Relaxed structures from a DFT study of the bcc Mo(110) / L12 Zr3Al(111) junction

They can include metastable forms and reference structures, such as a clean host or a free molecule. Learned potentials proposed many of the starting structures, and made any amorphous part.

The stack (20 Al, 90 Mo and 60 Zr atoms), relaxed in r2SCAN under constraints:
170
Lattice="10.5862 0 0 -0.2375 12.2364 0 0 0 35" pbc="T T F"
Mo 1.457 0.68 6.5
Mo 6.75 0.68 6.5
Mo 4.371 2.039 6.5
Mo 9.664 2.039 6.5
Mo 1.992 3.399 6.5
Mo 7.286 3.399 6.5
Mo 4.907 4.759 6.5
Mo 10.2 4.759 6.5
Mo 2.528 6.118 6.5
Mo 7.821 6.118 6.5
Mo 0.149 7.478 6.5
Mo 5.442 7.478 6.5
Mo 3.063 8.837 6.5
Mo 8.356 8.837 6.5
Mo 0.684 10.197 6.5
Mo 5.977 10.197 6.5
Mo 3.599 11.557 6.5
Mo 8.892 11.557 6.5
Mo 0 0 8.706
Mo 5.293 0 8.706
Mo 2.914 1.36 8.706
Mo 8.207 1.36 8.706
Mo 0.535 2.719 8.706
Mo 5.828 2.719 8.706
Mo 3.45 4.079 8.706
Mo 8.743 4.079 8.706
Mo 1.071 5.438 8.706
Mo 6.364 5.438 8.706
Mo 3.985 6.798 8.706
Mo 9.278 6.798 8.706
Mo 1.606 8.158 8.706
Mo 6.899 8.158 8.706
Mo 4.52 9.517 8.706
Mo 9.813 9.517 8.706
Mo 2.141 10.877 8.706
Mo 7.434 10.877 8.706
Mo 1.462 0.688 10.906
Mo 6.755 0.683 10.919
Mo 4.381 2.043 10.915
Mo 9.667 2.045 10.915
Mo 1.997 3.4 10.924
Mo 7.293 3.399 10.918
Mo 4.908 4.761 10.922
Mo 10.203 4.758 10.918
Mo 2.521 6.115 10.918
Mo 7.819 6.114 10.923
Mo 0.145 7.471 10.923
Mo 5.434 7.474 10.915
Mo 3.062 8.827 10.913
Mo 8.351 8.83 10.913
Mo 0.685 10.19 10.909
Mo 5.975 10.192 10.918
Mo 3.599 11.558 10.912
Mo 8.89 11.556 10.913
Mo 2.944 1.347 13.119
Mo 8.227 1.353 13.124
Mo 0.546 2.722 13.113
Mo 5.841 2.721 13.129
Mo 3.452 4.082 13.132
Mo 8.752 4.073 13.144
Mo 6.358 5.434 13.119
Mo 3.965 6.797 13.142
Mo 9.272 6.787 13.13
Mo 1.591 8.151 13.116
Mo 6.887 8.152 13.127
Mo 4.502 9.518 13.114
Mo 9.791 9.522 13.11
Mo 2.145 10.874 13.078
Mo 7.436 10.868 13.11
Mo -0.23 12.229 13.089
Mo 5.063 12.234 13.11
Mo 1.075 5.435 13.155
Mo 1.554 0.707 15.224
Mo 0.613 10.168 15.244
Mo 6.846 0.711 15.289
Mo 9.738 2.021 15.311
Mo 4.442 2.067 15.307
Mo 2.065 3.388 15.313
Mo 7.343 3.407 15.288
Mo 10.205 4.748 15.336
Mo 4.911 4.754 15.315
Mo 2.489 6.103 15.342
Mo 7.784 6.103 15.317
Mo 0.053 7.458 15.298
Mo 5.357 7.456 15.276
Mo 3.014 8.848 15.301
Mo 8.273 8.769 15.293
Mo 5.924 10.182 15.289
Mo 3.584 11.521 15.325
Mo 8.946 11.586 15.313
Al 3.579 3.966 17.591
Al 9.011 7.007 17.595
Zr 3.582 0.932 17.719
Al 8.85 0.907 17.655
Zr 6.155 2.439 17.703
Zr 0.854 2.472 17.715
Zr 8.921 3.981 17.715
Zr 0.978 5.435 17.738
Zr 6.31 5.458 17.706
Zr 3.759 6.987 17.716
Zr 6.365 8.426 17.691
Zr 1.089 8.53 17.692
Al 3.649 10.062 17.694
Zr 8.903 10.054 17.723
Zr 0.745 11.613 17.665
Zr 6.081 11.661 17.736
Al 5.445 0.896 20.233
Zr 8.062 2.433 20.237
Zr 2.783 2.455 20.225
Zr 0.086 7.022 20.24
Al 0.035 10.067 20.225
Zr 2.622 11.603 20.243
Zr 7.912 11.623 20.242
Zr 0.175 0.894 20.265
Al 0.111 3.957 20.254
Zr 5.404 3.959 20.259
Zr 2.743 5.501 20.273
Zr 8.066 5.51 20.259
Al 5.396 7.006 20.251
Zr 2.728 8.55 20.271
Zr 8.005 8.555 20.28
Zr 5.332 10.055 20.252
Al 1.949 0.88 22.782
Zr 7.234 0.884 22.781
Zr 4.563 2.405 22.779
Zr 9.851 2.411 22.788
Zr 1.887 3.939 22.795
Al 7.182 3.941 22.786
Zr 4.51 5.47 22.796
Zr 9.808 5.469 22.788
Al 1.838 7 22.793
Zr 7.127 6.998 22.793
Zr 4.463 8.523 22.794
Zr 9.754 8.526 22.786
Zr 1.771 10.062 22.782
Al 7.073 10.059 22.792
Zr 4.386 11.586 22.778
Zr 9.686 11.578 22.784
Zr 3.719 0.856 25.326
Al 9.012 0.856 25.326
Zr 1.043 2.386 25.326
Zr 6.336 2.386 25.326
Al 3.659 3.915 25.326
Zr 8.953 3.915 25.326
Zr 0.983 5.445 25.326
Zr 6.276 5.445 25.326
Zr 3.6 6.974 25.326
Al 8.893 6.974 25.326
Zr 0.924 8.504 25.326
Zr 6.217 8.504 25.326
Al 3.541 10.033 25.326
Zr 8.834 10.033 25.326
Zr 0.864 11.563 25.326
Zr 6.158 11.563 25.326
Zr 0.191 0.838 27.868
Al 5.484 0.838 27.868
Zr 2.808 2.368 27.868
Zr 8.101 2.368 27.868
Al 0.132 3.897 27.868
Zr 5.425 3.897 27.868
Zr 2.749 5.427 27.868
Zr 8.042 5.427 27.868
Zr 0.073 6.957 27.868
Al 5.366 6.957 27.868
Zr 2.689 8.486 27.868
Zr 7.983 8.486 27.868
Al 0.013 10.016 27.868
Zr 5.306 10.016 27.868
Zr 2.63 11.545 27.868
Zr 7.923 11.545 27.868

The stack (20 Al, 90 Mo and 60 Zr atoms), relaxed in r2SCAN under constraints:
170
Lattice="10.5862 0 0 -0.2375 12.2364 0 0 0 35" pbc="T T F"
Mo 1.457 0.68 6.5
Mo 6.75 0.68 6.5
Mo 4.371 2.039 6.5
Mo 9.664 2.039 6.5
Mo 1.992 3.399 6.5
Mo 7.286 3.399 6.5
Mo 4.907 4.759 6.5
Mo 10.2 4.759 6.5
Mo 2.528 6.118 6.5
Mo 7.821 6.118 6.5
Mo 0.149 7.478 6.5
Mo 5.442 7.478 6.5
Mo 3.063 8.837 6.5
Mo 8.356 8.837 6.5
Mo 0.684 10.197 6.5
Mo 5.977 10.197 6.5
Mo 3.599 11.557 6.5
Mo 8.892 11.557 6.5
Mo 0 0 8.706
Mo 5.293 0 8.706
Mo 2.914 1.36 8.706
Mo 8.207 1.36 8.706
Mo 0.535 2.719 8.706
Mo 5.828 2.719 8.706
Mo 3.45 4.079 8.706
Mo 8.743 4.079 8.706
Mo 1.071 5.438 8.706
Mo 6.364 5.438 8.706
Mo 3.985 6.798 8.706
Mo 9.278 6.798 8.706
Mo 1.606 8.158 8.706
Mo 6.899 8.158 8.706
Mo 4.52 9.517 8.706
Mo 9.813 9.517 8.706
Mo 2.141 10.877 8.706
Mo 7.434 10.877 8.706
Mo 1.46 0.69 10.913
Mo 6.756 0.687 10.914
Mo 4.378 2.047 10.922
Mo 9.674 2.045 10.913
Mo 2.003 3.403 10.917
Mo 7.292 3.405 10.921
Mo 4.911 4.759 10.918
Mo 10.203 4.757 10.923
Mo 2.527 6.119 10.924
Mo 7.82 6.119 10.918
Mo 0.142 7.475 10.916
Mo 5.442 7.473 10.917
Mo 3.059 8.83 10.908
Mo 8.354 8.834 10.92
Mo 0.687 10.192 10.911
Mo 5.981 10.195 10.913
Mo 3.6 11.56 10.911
Mo 8.896 11.558 10.915
Mo 2.932 1.364 13.115
Mo 8.227 1.363 13.114
Mo 0.564 2.718 13.138
Mo 5.842 2.728 13.129
Mo 8.757 4.085 13.119
Mo 1.076 5.439 13.136
Mo 6.367 5.442 13.146
Mo 3.982 6.795 13.114
Mo 9.275 6.795 13.138
Mo 1.584 8.168 13.126
Mo 6.89 8.159 13.125
Mo 4.514 9.524 13.098
Mo 9.811 9.519 13.11
Mo 2.137 10.883 13.084
Mo 7.43 10.888 13.11
Mo -0.217 12.235 13.1
Mo 5.078 12.233 13.107
Mo 3.451 4.085 13.151
Mo 2.977 8.812 15.229
Mo 1.492 0.666 15.306
Mo 6.834 0.748 15.297
Mo 4.484 2.075 15.288
Mo 9.769 2.066 15.258
Mo 2.058 3.424 15.339
Mo 7.348 3.409 15.316
Mo 4.931 4.772 15.327
Mo 10.229 4.761 15.318
Mo 2.486 6.133 15.316
Mo 7.791 6.113 15.305
Mo 0.094 7.464 15.325
Mo 5.38 7.493 15.311
Mo 8.26 8.805 15.284
Mo 0.685 10.227 15.322
Mo 5.926 10.161 15.304
Mo 3.645 11.58 15.26
Mo 8.912 11.553 15.273
Al 6.206 2.439 17.606
Al 1.038 5.482 17.591
Al 6.405 8.532 17.628
Zr 3.603 0.903 17.697
Zr 8.882 1.026 17.678
Zr 0.886 2.464 17.717
Zr 3.639 4.021 17.734
Zr 8.883 3.999 17.705
Zr 6.276 5.474 17.717
Zr 3.772 6.982 17.71
Zr 9.062 7.02 17.716
Zr 1.084 8.512 17.714
Zr 3.73 10.045 17.66
Zr 8.971 10.014 17.723
Al 0.826 11.618 17.715
Zr 6.159 11.61 17.734
Zr 4.568 2.425 20.242
Al 9.846 2.437 20.247
Zr 1.87 6.99 20.23
Zr 7.183 7.006 20.243
Al 9.806 8.547 20.235
Zr 7.107 10.049 20.234
Zr 1.812 10.078 20.239
Al 4.4 11.611 20.221
Zr 1.938 0.894 20.267
Zr 7.243 0.889 20.277
Zr 1.909 3.941 20.278
Zr 7.174 3.934 20.266
Al 4.54 5.486 20.255
Zr 9.839 5.481 20.253
Zr 4.489 8.549 20.264
Zr 9.678 11.624 20.25
Zr 0.204 0.918 22.791
Zr 5.501 0.913 22.785
Al 2.826 2.439 22.794
Zr 8.126 2.442 22.792
Zr 0.153 3.97 22.794
Zr 5.442 3.971 22.79
Zr 2.778 5.5 22.795
Al 8.069 5.499 22.787
Zr 0.102 7.034 22.778
Zr 5.4 7.029 22.79
Al 2.718 8.56 22.782
Zr 8.019 8.557 22.783
Zr 0.045 10.092 22.777
Zr 5.331 10.097 22.781
Zr 2.662 11.612 22.78
Al 7.943 11.618 22.789
Zr 3.747 0.933 25.325
Zr 9.04 0.933 25.325
Zr 1.071 2.462 25.325
Al 6.364 2.462 25.325
Zr 3.688 3.992 25.325
Zr 8.981 3.992 25.325
Al 1.012 5.521 25.325
Zr 6.305 5.521 25.325
Zr 3.628 7.051 25.325
Zr 8.922 7.051 25.325
Zr 0.952 8.58 25.325
Al 6.245 8.58 25.325
Zr 3.569 10.11 25.325
Zr 8.862 10.11 25.325
Al 0.893 11.64 25.325
Zr 6.186 11.64 25.325
Zr 1.982 0.951 27.867
Zr 7.275 0.951 27.867
Zr 4.598 2.48 27.867
Al 9.892 2.48 27.867
Zr 1.922 4.01 27.867
Zr 7.215 4.01 27.867
Al 4.539 5.539 27.867
Zr 9.832 5.539 27.867
Zr 1.863 7.069 27.867
Zr 7.156 7.069 27.867
Zr 4.48 8.598 27.867
Al 9.773 8.598 27.867
Zr 1.803 10.128 27.867
Zr 7.097 10.128 27.867
Al 4.42 11.657 27.867
Zr 9.713 11.657 27.867

The stack (20 Al, 89 Mo and 60 Zr atoms), relaxed in r2SCAN under constraints:
169
Lattice="10.5862 0 0 -0.2375 12.2364 0 0 0 35" pbc="T T F"
Mo 1.457 0.68 6.5
Mo 6.75 0.68 6.5
Mo 4.371 2.039 6.5
Mo 9.664 2.039 6.5
Mo 1.992 3.399 6.5
Mo 7.286 3.399 6.5
Mo 4.907 4.759 6.5
Mo 10.2 4.759 6.5
Mo 2.528 6.118 6.5
Mo 7.821 6.118 6.5
Mo 0.149 7.478 6.5
Mo 5.442 7.478 6.5
Mo 3.063 8.837 6.5
Mo 8.356 8.837 6.5
Mo 0.684 10.197 6.5
Mo 5.977 10.197 6.5
Mo 3.599 11.557 6.5
Mo 8.892 11.557 6.5
Mo 0 0 8.706
Mo 5.293 0 8.706
Mo 2.914 1.36 8.706
Mo 8.207 1.36 8.706
Mo 0.535 2.719 8.706
Mo 5.828 2.719 8.706
Mo 3.45 4.079 8.706
Mo 8.743 4.079 8.706
Mo 1.071 5.438 8.706
Mo 6.364 5.438 8.706
Mo 3.985 6.798 8.706
Mo 9.278 6.798 8.706
Mo 1.606 8.158 8.706
Mo 6.899 8.158 8.706
Mo 4.52 9.517 8.706
Mo 9.813 9.517 8.706
Mo 2.141 10.877 8.706
Mo 7.434 10.877 8.706
Mo 1.457 0.676 10.911
Mo 6.758 0.681 10.922
Mo 4.369 2.043 10.917
Mo 9.666 2.041 10.919
Mo 1.987 3.403 10.92
Mo 7.284 3.404 10.908
Mo 4.907 4.761 10.917
Mo 10.204 4.764 10.914
Mo 2.537 6.122 10.917
Mo 7.828 6.114 10.928
Mo 0.151 7.479 10.919
Mo 5.446 7.476 10.918
Mo 3.059 8.839 10.926
Mo 8.354 8.836 10.915
Mo 0.672 10.202 10.924
Mo 5.974 10.193 10.919
Mo 8.888 11.549 10.922
Mo 3.597 11.554 10.904
Mo 5.26 0.004 13.1
Mo 10.553 0.041 13.131
Mo 2.895 1.367 13.086
Mo 8.192 1.366 13.124
Mo 0.548 2.712 13.125
Mo 5.85 2.707 13.105
Mo 8.779 4.04 13.129
Mo 3.48 4.083 13.116
Mo 1.109 5.441 13.132
Mo 6.382 5.436 13.126
Mo 9.29 6.807 13.109
Mo 1.606 8.159 13.135
Mo 6.896 8.158 13.145
Mo 4.502 9.512 13.118
Mo 9.803 9.513 13.136
Mo 2.106 10.894 13.125
Mo 7.406 10.869 13.125
Mo 3.992 6.8 13.158
Mo 10.34 4.801 15.21
Mo 8.74 11.521 15.247
Mo 3.481 11.554 15.229
Mo 6.665 0.637 15.303
Mo 1.428 0.737 15.299
Mo 4.395 2.062 15.271
Mo 2.033 3.396 15.298
Mo 7.409 3.441 15.28
Mo 5.047 4.763 15.287
Mo 2.603 6.145 15.34
Mo 7.892 6.1 15.297
Mo 0.18 7.48 15.306
Mo 5.476 7.479 15.318
Mo 8.316 8.826 15.293
Mo 3.005 8.864 15.31
Mo 0.604 10.21 15.316
Mo 5.896 10.204 15.307
Zr 9.785 0.518 17.545
Zr 9.457 3.662 17.502
Al 6.774 5.144 17.597
Al 1.575 8.183 17.575
Al 6.961 11.25 17.607
Zr 4.52 0.515 17.669
Al 1.694 2.073 17.72
Zr 6.899 2.1 17.731
Zr 4.163 3.634 17.715
Zr 1.413 5.158 17.705
Zr 4.184 6.729 17.716
Zr 9.419 6.68 17.682
Zr 6.822 8.184 17.7
Zr 4.313 9.688 17.693
Zr 9.588 9.744 17.688
Zr 1.623 11.218 17.695
Zr 2.611 0.54 20.232
Zr 7.916 0.518 20.191
Al 5.197 2.081 20.222
Zr 10.461 2.083 20.171
Zr 7.809 3.6 20.225
Zr 5.131 5.126 20.233
Al 10.39 5.129 20.207
Al 5.083 8.192 20.243
Zr 10.386 8.183 20.221
Zr 2.412 9.699 20.215
Zr 7.729 9.71 20.231
Zr 5.049 11.256 20.25
Al 10.348 11.265 20.178
Zr 2.502 3.595 20.27
Zr 2.453 6.633 20.262
Zr 7.725 6.65 20.258
Zr 0.825 0.558 22.739
Zr 6.123 0.563 22.764
Zr 3.45 2.08 22.769
Al 8.729 2.085 22.754
Zr 0.748 3.62 22.759
Zr 6.053 3.619 22.768
Al 3.372 5.144 22.78
Zr 8.676 5.142 22.762
Zr 0.7 6.674 22.774
Zr 5.989 6.68 22.777
Zr 3.321 8.205 22.779
Al 8.618 8.204 22.771
Zr 0.649 9.74 22.756
Zr 5.948 9.73 22.776
Al 3.265 11.263 22.768
Zr 8.571 11.265 22.754
Zr 4.345 0.577 25.311
Zr 9.638 0.577 25.311
Al 1.669 2.107 25.311
Zr 6.962 2.107 25.311
Zr 4.286 3.636 25.311
Zr 9.579 3.636 25.311
Zr 1.609 5.166 25.311
Al 6.902 5.166 25.311
Zr 4.226 6.695 25.311
Zr 9.519 6.695 25.311
Al 1.55 8.225 25.311
Zr 6.843 8.225 25.311
Zr 4.167 9.754 25.311
Zr 9.46 9.754 25.311
Zr 1.491 11.284 25.311
Al 6.784 11.284 25.311
Zr 2.579 0.595 27.853
Zr 7.872 0.595 27.853
Al 5.196 2.124 27.853
Zr 10.489 2.124 27.853
Zr 2.52 3.654 27.853
Zr 7.813 3.654 27.853
Zr 5.137 5.183 27.853
Al 10.43 5.183 27.853
Zr 2.461 6.713 27.853
Zr 7.754 6.713 27.853
Al 5.077 8.243 27.853
Zr 10.37 8.243 27.853
Zr 2.401 9.772 27.853
Zr 7.694 9.772 27.853
Zr 5.018 11.302 27.853
Al 10.311 11.302 27.853

The stack (20 Al, 90 Mo and 60 Zr atoms, net moment 8.4 μB), relaxed in r2SCAN under constraints:
170
Lattice="10.5862 0 0 -0.2375 12.2364 0 0 0 35" pbc="T T F"
Mo 1.457 0.68 6.5
Mo 6.75 0.68 6.5
Mo 4.371 2.039 6.5
Mo 9.664 2.039 6.5
Mo 1.992 3.399 6.5
Mo 7.286 3.399 6.5
Mo 4.907 4.759 6.5
Mo 10.2 4.759 6.5
Mo 2.528 6.118 6.5
Mo 7.821 6.118 6.5
Mo 0.149 7.478 6.5
Mo 5.442 7.478 6.5
Mo 3.063 8.837 6.5
Mo 8.356 8.837 6.5
Mo 0.684 10.197 6.5
Mo 5.977 10.197 6.5
Mo 3.599 11.557 6.5
Mo 8.892 11.557 6.5
Mo 0 0 8.706
Mo 5.293 0 8.706
Mo 2.914 1.36 8.706
Mo 8.207 1.36 8.706
Mo 0.535 2.719 8.706
Mo 5.828 2.719 8.706
Mo 3.45 4.079 8.706
Mo 8.743 4.079 8.706
Mo 1.071 5.438 8.706
Mo 6.364 5.438 8.706
Mo 3.985 6.798 8.706
Mo 9.278 6.798 8.706
Mo 1.606 8.158 8.706
Mo 6.899 8.158 8.706
Mo 4.52 9.517 8.706
Mo 9.813 9.517 8.706
Mo 2.141 10.877 8.706
Mo 7.434 10.877 8.706
Mo 1.462 0.689 10.907
Mo 6.755 0.684 10.92
Mo 4.381 2.044 10.916
Mo 9.667 2.046 10.916
Mo 1.997 3.401 10.925
Mo 7.293 3.4 10.919
Mo 4.908 4.762 10.923
Mo 10.203 4.759 10.919
Mo 2.521 6.116 10.919
Mo 7.818 6.115 10.924
Mo 0.145 7.472 10.924
Mo 5.434 7.475 10.916
Mo 3.062 8.827 10.914
Mo 8.351 8.831 10.914
Mo 0.685 10.191 10.909
Mo 5.975 10.193 10.919
Mo 3.599 11.559 10.913
Mo 8.89 11.557 10.914
Mo 5.3 -0.001 13.111
Mo 2.944 1.349 13.121
Mo 8.227 1.355 13.126
Mo 0.546 2.724 13.115
Mo 5.84 2.723 13.131
Mo 3.451 4.084 13.134
Mo 8.752 4.075 13.146
Mo 6.358 5.436 13.12
Mo 3.965 6.799 13.144
Mo 9.272 6.789 13.131
Mo 1.591 8.152 13.118
Mo 6.887 8.154 13.129
Mo 4.502 9.52 13.116
Mo 9.791 9.524 13.112
Mo 2.145 10.876 13.079
Mo 7.436 10.87 13.111
Mo -0.23 12.231 13.09
Mo 1.075 5.437 13.157
Mo 1.553 0.709 15.227
Mo 0.614 10.172 15.248
Mo 6.846 0.715 15.291
Mo 9.739 2.024 15.315
Mo 4.442 2.07 15.31
Mo 2.065 3.391 15.316
Mo 7.343 3.41 15.291
Mo 10.206 4.75 15.339
Mo 4.911 4.757 15.319
Mo 2.49 6.106 15.346
Mo 7.785 6.106 15.32
Mo 0.054 7.461 15.301
Mo 5.358 7.459 15.279
Mo 8.273 8.772 15.296
Mo 3.014 8.851 15.305
Mo 5.924 10.185 15.292
Mo 3.583 11.524 15.328
Mo 8.947 11.59 15.316
Al 3.578 3.973 17.596
Al 9.011 7.013 17.6
Zr 3.58 0.939 17.724
Al 8.85 0.913 17.66
Zr 6.154 2.445 17.709
Zr 0.854 2.478 17.719
Zr 8.921 3.988 17.719
Zr 0.977 5.441 17.744
Zr 6.31 5.465 17.71
Zr 3.759 6.994 17.721
Zr 6.364 8.434 17.697
Zr 1.088 8.537 17.696
Al 3.648 10.069 17.699
Zr 8.902 10.061 17.728
Zr 0.747 11.616 17.672
Zr 6.08 11.669 17.741
Al 5.445 0.907 20.24
Zr 8.061 2.443 20.246
Zr 2.781 2.465 20.233
Zr 0.085 7.032 20.249
Al 0.034 10.077 20.232
Zr 0.175 0.904 20.274
Al 0.11 3.968 20.261
Zr 5.403 3.97 20.268
Zr 2.741 5.511 20.283
Zr 8.064 5.52 20.267
Al 5.395 7.017 20.258
Zr 2.725 8.56 20.28
Zr 8.004 8.565 20.291
Zr 5.331 10.066 20.261
Zr 2.622 11.613 20.253
Zr 7.91 11.632 20.25
Al 1.949 0.895 22.791
Zr 7.235 0.898 22.791
Zr 4.562 2.421 22.79
Zr 9.851 2.425 22.799
Zr 1.888 3.954 22.805
Al 7.182 3.956 22.795
Zr 4.51 5.484 22.807
Zr 9.807 5.485 22.798
Al 1.838 7.015 22.803
Zr 7.128 7.012 22.804
Zr 4.462 8.539 22.804
Zr 9.755 8.54 22.797
Zr 1.772 10.076 22.793
Al 7.073 10.074 22.801
Zr 4.386 11.6 22.789
Zr 9.685 11.594 22.795
Zr 3.719 0.876 25.344
Al 9.012 0.876 25.344
Zr 1.043 2.405 25.344
Zr 6.336 2.405 25.344
Al 3.66 3.935 25.344
Zr 8.953 3.935 25.344
Zr 0.983 5.464 25.344
Zr 6.276 5.464 25.344
Zr 3.6 6.994 25.344
Al 8.893 6.994 25.344
Zr 0.924 8.523 25.344
Zr 6.217 8.523 25.344
Al 3.541 10.053 25.344
Zr 8.834 10.053 25.344
Zr 0.865 11.582 25.344
Zr 6.158 11.582 25.344
Zr 0.192 0.858 27.886
Al 5.485 0.858 27.886
Zr 2.808 2.387 27.886
Zr 8.102 2.387 27.886
Al 0.132 3.917 27.886
Zr 5.425 3.917 27.886
Zr 2.749 5.446 27.886
Zr 8.042 5.446 27.886
Zr 0.073 6.976 27.886
Al 5.366 6.976 27.886
Zr 2.69 8.506 27.886
Zr 7.983 8.506 27.886
Al 0.013 10.035 27.886
Zr 5.307 10.035 27.886
Zr 2.63 11.565 27.886
Zr 7.923 11.565 27.886

One of the parted halves (90 Mo atoms), relaxed in r2SCAN with the first 36 atoms held:
90
Lattice="10.5862 0 0 -0.2375 12.2364 0 0 0 35" pbc="T T F"
Mo 1.457 0.68 6.5
Mo 6.75 0.68 6.5
Mo 4.371 2.039 6.5
Mo 9.664 2.039 6.5
Mo 1.992 3.399 6.5
Mo 7.286 3.399 6.5
Mo 4.907 4.759 6.5
Mo 10.2 4.759 6.5
Mo 2.528 6.118 6.5
Mo 7.821 6.118 6.5
Mo 0.149 7.478 6.5
Mo 5.442 7.478 6.5
Mo 3.063 8.837 6.5
Mo 8.356 8.837 6.5
Mo 0.684 10.197 6.5
Mo 5.977 10.197 6.5
Mo 3.599 11.557 6.5
Mo 8.892 11.557 6.5
Mo 0 0 8.706
Mo 5.293 0 8.706
Mo 2.914 1.36 8.706
Mo 8.207 1.36 8.706
Mo 0.535 2.719 8.706
Mo 5.828 2.719 8.706
Mo 3.45 4.079 8.706
Mo 8.743 4.079 8.706
Mo 1.071 5.438 8.706
Mo 6.364 5.438 8.706
Mo 3.985 6.798 8.706
Mo 9.278 6.798 8.706
Mo 1.606 8.158 8.706
Mo 6.899 8.158 8.706
Mo 4.52 9.517 8.706
Mo 9.813 9.517 8.706
Mo 2.141 10.877 8.706
Mo 7.434 10.877 8.706
Mo 1.457 0.68 10.916
Mo 6.75 0.68 10.916
Mo 4.371 2.039 10.916
Mo 9.664 2.039 10.916
Mo 1.992 3.399 10.916
Mo 7.285 3.399 10.916
Mo 4.907 4.759 10.916
Mo 10.199 4.758 10.916
Mo 2.527 6.118 10.916
Mo 7.821 6.118 10.916
Mo 0.149 7.478 10.916
Mo 5.442 7.478 10.916
Mo 3.063 8.838 10.916
Mo 8.356 8.837 10.916
Mo 0.684 10.197 10.916
Mo 5.977 10.197 10.916
Mo 3.598 11.557 10.916
Mo 8.892 11.557 10.916
Mo -0.001 -0.001 13.141
Mo 5.293 0 13.141
Mo 2.914 1.359 13.141
Mo 8.206 1.359 13.141
Mo 0.535 2.719 13.141
Mo 5.828 2.719 13.141
Mo 3.449 4.079 13.141
Mo 8.742 4.079 13.141
Mo 1.07 5.438 13.141
Mo 6.364 5.438 13.141
Mo 3.985 6.798 13.141
Mo 9.278 6.797 13.141
Mo 1.605 8.157 13.141
Mo 6.899 8.157 13.141
Mo 4.52 9.517 13.141
Mo 9.812 9.517 13.141
Mo 2.141 10.877 13.141
Mo 7.434 10.876 13.141
Mo 1.456 0.679 15.23
Mo 6.75 0.679 15.229
Mo 4.37 2.039 15.23
Mo 9.665 2.039 15.229
Mo 1.992 3.399 15.229
Mo 7.285 3.399 15.23
Mo 4.906 4.759 15.23
Mo 10.2 4.759 15.23
Mo 2.527 6.117 15.23
Mo 7.821 6.117 15.23
Mo 0.149 7.477 15.23
Mo 5.441 7.477 15.229
Mo 3.062 8.837 15.229
Mo 8.356 8.837 15.229
Mo 0.684 10.198 15.229
Mo 5.976 10.197 15.23
Mo 3.597 11.556 15.23
Mo 8.891 11.557 15.23

One of the parted halves (20 Al and 60 Zr atoms), relaxed in r2SCAN with the first 32 atoms held:
80
Lattice="10.5862 0 0 -0.2375 12.2364 0 0 0 35" pbc="T T F"
Zr 3.719 0.876 25.344
Al 9.012 0.876 25.344
Zr 1.043 2.405 25.344
Zr 6.336 2.405 25.344
Al 3.66 3.935 25.344
Zr 8.953 3.935 25.344
Zr 0.983 5.464 25.344
Zr 6.276 5.464 25.344
Zr 3.6 6.994 25.344
Al 8.893 6.994 25.344
Zr 0.924 8.523 25.344
Zr 6.217 8.523 25.344
Al 3.541 10.053 25.344
Zr 8.834 10.053 25.344
Zr 0.865 11.582 25.344
Zr 6.158 11.582 25.344
Zr 0.192 0.858 27.886
Al 5.485 0.858 27.886
Zr 2.808 2.387 27.886
Zr 8.102 2.387 27.886
Al 0.132 3.917 27.886
Zr 5.425 3.917 27.886
Zr 2.749 5.446 27.886
Zr 8.042 5.446 27.886
Zr 0.073 6.976 27.886
Al 5.366 6.976 27.886
Zr 2.69 8.506 27.886
Zr 7.983 8.506 27.886
Al 0.013 10.035 27.886
Zr 5.307 10.035 27.886
Zr 2.63 11.565 27.886
Zr 7.923 11.565 27.886
Al 9.009 0.93 17.736
Al 3.655 3.989 17.736
Al 8.889 7.047 17.739
Al 3.537 10.109 17.738
Zr 3.769 0.933 17.778
Zr 6.313 2.433 17.797
Zr 1.005 2.518 17.771
Zr 9.002 3.991 17.779
Zr 0.962 5.487 17.793
Zr 6.235 5.578 17.767
Zr 3.643 7.054 17.783
Zr 6.195 8.544 17.792
Zr 0.887 8.642 17.766
Zr 8.878 10.109 17.783
Zr 0.841 11.607 17.795
Zr 6.122 11.7 17.769
Al 5.479 0.916 20.225
Al 0.127 3.976 20.225
Al 5.36 7.035 20.225
Al 0.008 10.093 20.225
Zr 0.208 0.914 20.269
Zr 2.793 2.422 20.263
Zr 8.088 2.459 20.269
Zr 5.441 3.974 20.27
Zr 2.735 5.518 20.269
Zr 8.025 5.481 20.262
Zr 0.089 7.032 20.266
Zr 2.672 8.541 20.266
Zr 7.968 8.577 20.271
Zr 5.323 10.091 20.266
Zr 2.616 11.637 20.269
Zr 7.907 11.599 20.265
Al 1.953 0.896 22.806
Zr 7.246 0.896 22.802
Zr 4.57 2.426 22.801
Zr 9.864 2.427 22.803
Zr 1.893 3.955 22.801
Al 7.187 3.955 22.806
Zr 4.511 5.487 22.803
Zr 9.803 5.485 22.8
Al 1.833 7.014 22.806
Zr 7.126 7.013 22.801
Zr 4.45 8.545 22.8
Zr 9.745 8.545 22.803
Zr 1.774 10.073 22.802
Al 7.067 10.073 22.806
Zr 4.393 11.604 22.803
Zr 9.684 11.603 22.801
